Relaxed surfaces of Bi8TiF6 (P1)

Miller indices refer to the conventional cell with roughly a = 7.6 Å, b = 7.6 Å, c = 6.9 Å, alpha = 90.9°, beta = 94.8°, gamma = 88.5°. A slab's termination, or an adsorbate's site, needn't be the most stable one. Unless it was free, the lattice is the bulk crystal's, which may come from another functional.

A (011) slab (24 Bi, 18 F and 3 Ti atoms), relaxed in r2SCAN with the first 18 atoms held:
45
Lattice="7.6139 0 0 -0.7953 10.2841 0 0 0 29.4853" pbc="T T F"
Bi 5.92 0.65 11.714
Bi 0.421 9.947 12.107
Bi -0.035 4.953 12.364
F 3.199 8.494 13.45
Bi 4.829 4.428 13.699
F 3.589 0.798 13.922
Bi 1.27 2.96 14.325
Bi 6.301 7.077 14.417
F 5.045 9.906 14.729
Bi 1.606 6.108 14.771
Ti 3.183 9.574 14.952
F 1.353 9.225 15.18
Bi 6.154 2.425 15.686
F 3.587 8.044 16.017
F 4.034 0.322 16.507
Bi 5.381 5.276 16.728
Bi 0.677 4.289 17.121
Bi -0.574 9.579 17.378
Bi 0.627 0.235 7.473
F 3.443 3.707 8.667
Bi 4.678 10.028 8.709
F 3.975 6.417 8.896
Bi 6.912 2.468 9.352
Bi 1.039 8.502 9.452
Bi 2.219 1.488 9.842
F 1.731 5.358 9.87
Ti 3.547 5.007 9.991
F 5.415 4.6 10.2
Bi 5.854 8.029 10.715
F 3.167 3.57 11.25
F 3.737 6.113 11.492
F 3.152 3.095 18.496
F 3.058 5.704 18.576
Bi 4.404 8.814 18.817
Bi 0.941 7.663 19.283
Bi 6.532 1.384 19.395
Bi 1.91 0.648 19.625
F 5.172 4.478 19.588
Ti 3.276 4.326 19.91
F 1.435 4.358 20.103
Bi 5.908 6.906 20.741
F 3.506 2.905 21.052
F 3.511 5.678 21.178
Bi 5.039 9.803 21.732
Bi 0.393 9.037 21.973

A (011) slab (48 Bi, 36 F and 6 Ti atoms), relaxed in r2SCAN with the first 36 atoms held:
90
Lattice="10.3148 0 0 1.1741 15.1824 0 0 0 29.7427" pbc="T T F"
Bi 0.779 1.639 11.714
Bi 1.366 9.23 11.714
Bi 10.472 6.404 12.107
Bi 11.059 13.995 12.107
Bi 5.528 7.244 12.364
Bi 6.115 14.835 12.364
F 8.809 3.747 13.45
F 9.396 11.338 13.45
Bi 4.629 2.435 13.699
Bi 5.216 10.027 13.699
F 1.106 3.951 13.922
F 1.693 11.542 13.922
Bi 3.44 6.097 14.325
Bi 4.027 13.688 14.325
Bi 7.157 0.763 14.417
Bi 7.744 8.354 14.417
F 10.075 1.797 14.729
F 10.662 9.388 14.729
Bi 6.553 5.519 14.771
Bi 7.14 13.11 14.771
Ti 9.887 3.679 14.952
Ti 10.474 11.271 14.952
F 9.68 5.531 15.18
F 10.267 13.122 15.18
Bi 2.53 1.268 15.686
Bi 3.117 8.86 15.686
F 8.33 3.395 16.017
F 8.917 10.986 16.017
F 0.597 3.544 16.507
F 1.184 11.135 16.507
Bi 5.432 1.82 16.728
Bi 6.019 9.411 16.728
Bi 4.811 6.585 17.121
Bi 5.398 14.177 17.121
Bi 10.182 7.425 17.378
Bi 10.769 15.017 17.378
Bi 0.747 6.999 7.471
F 3.957 3.555 8.744
Bi 10.802 9.791 8.731
F 4.33 10.961 8.715
Bi 10.445 2.34 8.813
F 7.055 11.122 9.022
F 6.714 3.644 9.098
Bi 3.072 8.164 9.301
Bi 2.346 0.445 9.369
Bi 8.968 5.93 9.461
Bi 1.991 12.985 9.575
Bi 9.308 13.507 9.725
Bi 1.875 5.268 9.819
F 5.058 5.602 9.952
Ti 5.188 3.735 10.118
F 5.649 9.105 10.059
Ti 5.564 11.036 10.078
F 5.388 12.878 10.248
F 5.269 1.863 10.383
Bi 8.175 1.235 10.57
Bi 8.702 8.728 10.756
F 3.617 3.796 11.293
F 4.114 10.805 11.339
F 6.695 10.944 11.604
F 6.172 3.955 11.691
F 5.763 4.414 18.58
F 3.15 4.278 18.669
Bi 8.98 2.377 18.949
Bi 10.211 9.973 19.094
Bi 8.011 6.184 19.188
F 3.856 11.632 19.218
Bi 8.702 13.732 19.176
Bi 0.765 5.141 19.404
Bi 2.249 7.902 19.45
F 4.703 2.264 19.527
F 6.097 10.367 19.642
Bi 1.725 13.285 19.594
Bi 2.25 0.659 19.757
Ti 4.517 4.116 20.008
F 4.449 5.95 20.265
F 5.83 12.962 20.406
Ti 4.831 11.16 20.755
Bi 6.765 0.964 20.894
Bi 8.01 8.734 20.944
F 3.863 9.669 21.091
F 3.173 3.694 21.187
F 5.89 3.881 21.202
Bi 10.37 1.687 21.589
F 3.731 12.323 21.725
Bi 5.358 14.608 21.754
Bi 9.465 6.087 21.913
Bi 0.682 8.743 21.924
Bi 10.101 14.184 21.99
F 5.988 10.983 22.148

A (01-1) slab (24 Bi, 18 F and 3 Ti atoms), relaxed in r2SCAN with the first 18 atoms held:
45
Lattice="7.6139 0 0 0.2836 10.0815 0 0 0 29.4278" pbc="T T F"
Bi 6.585 6.405 11.848
Bi 5.898 0.151 12.465
Bi 1.014 1.56 12.858
F 3.87 4.912 12.974
F 3.482 7.511 13.158
F 1.637 5.866 14.063
Bi 4.573 2.333 14.254
Ti 3.467 6.127 14.387
Bi 0.705 8.996 14.467
Bi 7.323 3.715 14.64
F 5.329 6.384 14.694
Bi 5.408 9.488 15.408
F 3.523 4.687 15.573
F 3.078 7.307 15.781
Bi 1.35 1.439 16.035
Bi 6.046 1.89 16.963
Bi 5.642 5.719 17.58
Bi 0.758 7.127 17.973
Bi 6.263 5.582 7.2
Bi 1.572 6.258 7.831
F 3.104 2.432 8.409
F 3.398 9.778 8.53
Bi 0.414 3.486 8.844
Bi 5.314 7.615 9.306
F 5.132 1.131 9.617
Ti 3.277 1.114 9.706
F 1.354 1.156 9.911
Bi 5.243 4.426 9.888
Bi 0.671 8.281 9.933
Bi 1.765 5.427 10.85
F 3.347 2.525 11
F 3.636 9.994 11.141
F 3.205 0.13 18.168
F 2.977 2.742 18.236
F 1.04 1.26 19.22
Bi 4.321 7.906 19.359
Bi 0.214 4.407 19.523
Ti 2.903 1.442 19.571
F 4.765 1.574 19.8
Bi 7.064 9.3 19.825
Bi 4.906 4.893 20.466
F 2.839 0.003 20.746
F 2.547 2.727 20.838
Bi 1.076 6.912 21.093
Bi 5.809 7.379 22.037

A (10-1) slab (16 Bi, 12 F and 2 Ti atoms), relaxed in r2SCAN with the first 10 atoms held:
30
Lattice="7.5646 0 0 0.1029 9.8274 0 0 0 24.8093" pbc="T T F"
Bi 6.616 1.981 10.491
F 4.149 7.999 10.648
F 3.956 0.858 10.711
Bi 5.16 4.669 11.086
Bi 0.444 4.308 12.178
Bi 0.547 8.86 12.631
F 3.355 2.628 13.354
F 3.208 5.276 13.431
Bi 5.276 7.888 13.367
Bi 5.961 1.006 14.094
Bi 0.718 4.571 7.448
Bi 5.466 3.585 8.136
F 3.779 8.062 8.077
F 3.506 0.969 8.174
Bi 6.244 6.573 8.867
F 5.753 9.435 9.184
Ti 3.851 9.389 9.357
F 2.031 9.255 9.741
Bi 1.923 2.958 9.788
Bi 1.583 6.162 9.96
F 5.423 4.006 14.259
Ti 3.561 3.877 14.709
Bi 1.759 7.277 14.958
Bi 1.321 0.665 15.135
F 1.759 3.828 15.136
Bi 6.457 6.285 15.766
F 3.957 2.515 15.897
F 3.863 5.253 15.958
Bi 5.078 9.014 16.36
Bi 0.364 8.653 17.366
